Relaxed structures from a DFT study of gaseous Me2S; name: dimethyl sulfide

They can include metastable forms and fragments. An ion may have rearranged or come apart. Learned potentials proposed many of the starting structures.

The neutral form of the molecule with SMILES CSC (2 C, 6 H and 1 S atoms, singlet), relaxed in ωB97X-D3(BJ):
9
pbc="F F F"
C 1.362 -0.119 0.071
S -0.018 0.271 1.155
C -1.363 0.129 -0.03
H 1.438 0.604 -0.743
H 2.272 -0.07 0.67
H 1.266 -1.126 -0.341
H -1.419 -0.882 -0.44
H -1.248 0.848 -0.843
H -2.291 0.344 0.501

The cation of the molecule with SMILES CSC (2 C, 6 H and 1 S atoms, charge +1, doublet), relaxed in ωB97X-D3(BJ):
9
pbc="F F F"
C 1.386 0.029 -0.071
S 0.029 -1.091 -0.266
C -1.384 -0.077 0.059
H 1.366 0.436 0.945
H 1.275 0.847 -0.79
H 2.307 -0.524 -0.251
H -1.306 0.323 1.075
H -1.398 0.753 -0.655
H -2.275 -0.695 -0.046

The neutral form of the molecule with SMILES [CH2]SC (2 C, 5 H and 1 S atoms, doublet), relaxed in ωB97X-D3(BJ):
8
pbc="F F F"
C 1.492 -0.194 0.212
S 0.043 -0.481 1.048
C -1.17 0.119 -0.134
H 2.414 -0.485 0.693
H 1.498 0.331 -0.732
H -1.006 1.177 -0.343
H -1.116 -0.457 -1.059
H -2.155 -0.01 0.314

The cation of the molecule with SMILES [CH2]SC (2 C, 5 H and 1 S atoms, charge +1, singlet), relaxed in ωB97X-D3(BJ):
8
pbc="F F F"
C 1.253 -0.825 0.214
S 0.186 0.023 1.048
C -0.999 0.662 -0.137
H 2.061 -1.297 0.768
H 1.207 -0.947 -0.864
H -0.985 1.749 -0.043
H -0.745 0.35 -1.148
H -1.979 0.284 0.161
